Relaxed point defects in DyRhSb (Pnma)

Each is one defect in a periodic cell, named by the atoms that it adds and removes. Nearby atoms may have rearranged, and its site needn't be the most stable one. Unless it was free, the lattice is the bulk crystal's, which may come from another functional.

One Rh vacancy (Dy16Rh15Sb16), relaxed in r2SCAN:
47
Lattice="-7.1481 0 7.7997 7.1481 -9.062 0 14.2962 -18.1239 15.5995" pbc="T T T"
Sb -1.405 -1.125 3.158
Rh -1.407 -3.376 4.546
Sb 8.557 -12.452 4.601
Rh 5.748 -7.929 4.557
Dy 3.499 -5.662 5.474
Dy -3.649 -1.134 5.474
Dy 7.018 -10.251 6.163
Dy -0.03 -5.637 6.213
Sb 4.988 -7.929 7.094
Sb -2.188 -3.416 7.092
Rh 9.318 -12.453 7.157
Rh 2.204 -7.929 7.167
Rh 4.967 -10.196 8.43
Rh -2.303 -5.694 8.427
Sb 9.347 -14.713 8.52
Sb 2.199 -10.208 8.52
Dy 7.221 -12.445 9.386
Dy 0.099 -7.929 9.399
Dy 3.605 -12.524 10.093
Dy 10.761 -16.991 10.15
Rh 8.522 -14.721 11.041
Rh 1.374 -10.199 11.041
Sb 5.722 -10.222 10.989
Sb -1.405 -5.672 10.957
Rh 12.891 -16.991 12.3
Rh 5.741 -12.483 12.346
Sb 15.705 -21.53 12.4
Sb 8.568 -16.991 12.46
Dy 10.687 -14.766 13.299
Dy 3.539 -10.155 13.299
Dy 14.266 -19.283 14.012
Dy 7.018 -14.669 13.963
Sb 12.287 -16.991 14.888
Sb 4.96 -12.442 14.891
Rh 16.466 -21.529 14.957
Rh 11.993 -19.226 16.227
Rh 4.967 -14.725 16.23
Sb 16.387 -23.883 16.254
Sb 9.239 -19.161 16.254
Dy 14.369 -21.537 17.185
Dy 7.147 -16.991 17.258
Dy 17.936 -26.053 17.934
Dy 10.753 -21.458 17.892
Sb 5.722 -14.699 18.789
Rh 15.719 -23.782 18.871
Rh 8.57 -19.262 18.871
Sb 15.668 -26.053 20.221
